Relaxed structures: Fm-3m Cu(111) on Fm-3m KCl(100)

14 cells of Cu(111) on 4 of KCl(100), with [1-21] along [011]; the film is strained by +0.9% and −0.1% in the plane and −0.2% along its normal. The learned potential PET-MAD placed the film on the substrate, for up to three pairs of terminations. DFT then relaxed up to 6 Å on each side of the interface, with the rest of the substrate held and the rest of the film rigid, and the same atoms of each slab alone.

The interface (Cl24Cu84K24), relaxed in r2SCAN+rVV10:
132
Lattice="4.4126 0 0 0 17.6503 0 0 0 43.2" pbc="T T F"
Cl 4.41 0.002 7.282
K 2.205 2.208 7.308
Cl 4.41 4.414 7.282
K 2.205 6.621 7.308
Cl 4.41 8.827 7.282
K 2.205 11.033 7.308
Cl 4.41 13.239 7.282
K 2.205 15.446 7.308
K 0.007 0.005 10.4
Cl 2.209 2.209 10.4
K 0.007 4.418 10.4
Cl 2.209 6.622 10.4
K 0.007 8.83 10.4
Cl 2.209 11.035 10.4
K 0.007 13.243 10.4
Cl 2.209 15.447 10.4
Cl 0 0 13.525
K 2.206 2.206 13.525
Cl 0 4.413 13.525
K 2.206 6.619 13.525
Cl 0 8.825 13.525
K 2.206 11.031 13.525
Cl 0 13.238 13.525
K 2.206 15.444 13.525
K 0 0 16.645
Cl 2.206 2.206 16.645
K 0 4.413 16.645
Cl 2.206 6.619 16.645
K 0 8.825 16.645
Cl 2.206 11.031 16.645
K 0 13.238 16.645
Cl 2.206 15.444 16.645
K 2.204 2.199 19.728
Cl 4.41 4.412 19.724
Cl 4.41 13.228 19.75
Cl 4.41 17.637 19.722
K 2.204 6.604 19.76
Cl 4.41 8.821 19.751
K 2.204 11.025 19.769
K 2.204 15.445 19.758
K 4.408 0.022 22.794
Cl 2.201 2.193 22.801
K 4.408 4.364 22.796
K 4.408 8.788 22.822
K 4.408 13.255 22.821
Cl 2.201 6.567 22.895
Cl 2.201 11.023 22.927
Cl 2.201 15.473 22.887
Cu 2.216 6.012 25.707
Cu 2.216 11.051 25.67
Cu 2.216 16.09 25.715
Cu 2.22 0.963 25.795
Cu 0.009 2.226 25.846
Cu 2.22 3.489 25.8
Cu 2.223 8.534 25.838
Cu 2.223 13.568 25.836
Cu 0.008 4.744 25.887
Cu 0.008 7.274 25.86
Cu 0.008 9.785 25.878
Cu 0.009 12.317 25.88
Cu 0.008 14.828 25.858
Cu 0.008 17.357 25.888
Cu 1.482 2.225 27.844
Cu 1.492 4.757 27.829
Cu 3.666 6.013 27.849
Cu 1.484 7.259 27.838
Cu 1.488 9.805 27.834
Cu 3.662 11.051 27.846
Cu 1.489 12.297 27.834
Cu 1.484 14.843 27.839
Cu 3.667 16.088 27.85
Cu 1.493 17.346 27.829
Cu 3.676 0.973 27.863
Cu 3.676 3.48 27.863
Cu 3.679 8.527 27.872
Cu 3.679 13.576 27.871
Cu 0.713 0.962 29.878
Cu 2.917 2.226 29.895
Cu 0.714 3.49 29.878
Cu 2.916 4.748 29.887
Cu 0.708 6.007 29.877
Cu 2.916 7.268 29.893
Cu 0.716 8.531 29.877
Cu 2.916 9.791 29.89
Cu 0.707 11.051 29.877
Cu 2.916 12.311 29.89
Cu 0.716 13.571 29.877
Cu 2.916 14.834 29.893
Cu 0.708 16.095 29.877
Cu 2.917 17.354 29.887
Cu 2.15 0.965 31.932
Cu 4.356 2.226 31.932
Cu 2.15 3.487 31.932
Cu 4.356 4.747 31.932
Cu 2.15 6.008 31.932
Cu 4.356 7.269 31.932
Cu 2.15 8.53 31.932
Cu 4.356 9.79 31.932
Cu 2.15 11.051 31.932
Cu 4.356 12.312 31.932
Cu 2.15 13.573 31.932
Cu 4.356 14.833 31.932
Cu 2.15 16.094 31.932
Cu 4.356 17.355 31.932
Cu 3.611 0.959 33.959
Cu 1.404 2.22 33.959
Cu 3.611 3.48 33.959
Cu 1.404 4.741 33.959
Cu 3.611 6.002 33.959
Cu 1.404 7.262 33.959
Cu 3.611 8.523 33.959
Cu 1.404 9.784 33.959
Cu 3.611 11.045 33.959
Cu 1.404 12.305 33.959
Cu 3.611 13.566 33.959
Cu 1.404 14.827 33.959
Cu 3.611 16.088 33.959
Cu 1.404 17.348 33.959
Cu 0.662 0.959 35.98
Cu 2.869 2.22 35.98
Cu 0.662 3.481 35.98
Cu 2.869 4.741 35.98
Cu 0.662 6.002 35.98
Cu 2.869 7.263 35.98
Cu 0.662 8.524 35.98
Cu 2.869 9.784 35.98
Cu 0.662 11.045 35.98
Cu 2.869 12.306 35.98
Cu 0.662 13.567 35.98
Cu 2.869 14.827 35.98
Cu 0.662 16.088 35.98
Cu 2.869 17.349 35.98

The strained slab of Fm-3m Cu(111) alone (Cu84), relaxed in r2SCAN+rVV10:
84
Lattice="4.4126 0 0 0 17.6503 0 0 0 24" pbc="T T F"
Cu 2.235 0.966 6.906
Cu 0.029 2.227 6.906
Cu 2.235 3.488 6.906
Cu 0.028 4.749 6.906
Cu 2.234 6.01 6.906
Cu 0.028 7.269 6.906
Cu 2.234 8.53 6.906
Cu 0.027 9.791 6.906
Cu 2.233 11.052 6.906
Cu 0.027 12.312 6.906
Cu 2.234 13.573 6.906
Cu 0.028 14.833 6.906
Cu 2.234 16.095 6.906
Cu 0.029 17.355 6.906
Cu 3.696 0.966 8.933
Cu 1.49 2.227 8.933
Cu 3.696 3.487 8.933
Cu 1.49 4.749 8.933
Cu 3.695 6.008 8.934
Cu 1.489 7.269 8.933
Cu 3.695 8.53 8.933
Cu 1.489 9.791 8.933
Cu 3.695 11.051 8.934
Cu 1.489 12.313 8.934
Cu 3.695 13.573 8.934
Cu 1.489 14.834 8.934
Cu 3.696 16.095 8.934
Cu 1.49 17.356 8.934
Cu 0.734 0.966 10.971
Cu 2.941 2.227 10.971
Cu 0.734 3.487 10.971
Cu 2.94 4.748 10.971
Cu 0.733 6.009 10.971
Cu 2.939 7.269 10.971
Cu 0.733 8.53 10.971
Cu 2.94 9.791 10.971
Cu 0.734 11.051 10.971
Cu 2.94 12.312 10.971
Cu 0.734 13.573 10.971
Cu 2.94 14.834 10.971
Cu 0.734 16.095 10.971
Cu 2.94 17.355 10.971
Cu 2.185 0.965 13.015
Cu 4.391 2.226 13.015
Cu 2.185 3.486 13.015
Cu 4.391 4.747 13.015
Cu 2.185 6.008 13.015
Cu 4.391 7.269 13.015
Cu 2.185 8.529 13.015
Cu 4.391 9.79 13.015
Cu 2.185 11.051 13.015
Cu 4.391 12.312 13.015
Cu 2.185 13.572 13.015
Cu 4.391 14.833 13.015
Cu 2.185 16.094 13.015
Cu 4.391 17.354 13.015
Cu 3.646 0.958 15.041
Cu 1.44 2.219 15.041
Cu 3.646 3.48 15.041
Cu 1.44 4.74 15.041
Cu 3.646 6.001 15.041
Cu 1.44 7.262 15.041
Cu 3.646 8.523 15.041
Cu 1.44 9.784 15.041
Cu 3.646 11.044 15.041
Cu 1.44 12.305 15.041
Cu 3.646 13.566 15.041
Cu 1.44 14.826 15.041
Cu 3.646 16.087 15.041
Cu 1.44 17.348 15.041
Cu 0.698 0.959 17.062
Cu 2.904 2.22 17.062
Cu 0.698 3.48 17.062
Cu 2.904 4.741 17.062
Cu 0.698 6.002 17.062
Cu 2.904 7.263 17.062
Cu 0.698 8.523 17.062
Cu 2.904 9.784 17.062
Cu 0.698 11.045 17.062
Cu 2.904 12.305 17.062
Cu 0.698 13.566 17.062
Cu 2.904 14.827 17.062
Cu 0.698 16.088 17.062
Cu 2.904 17.348 17.062
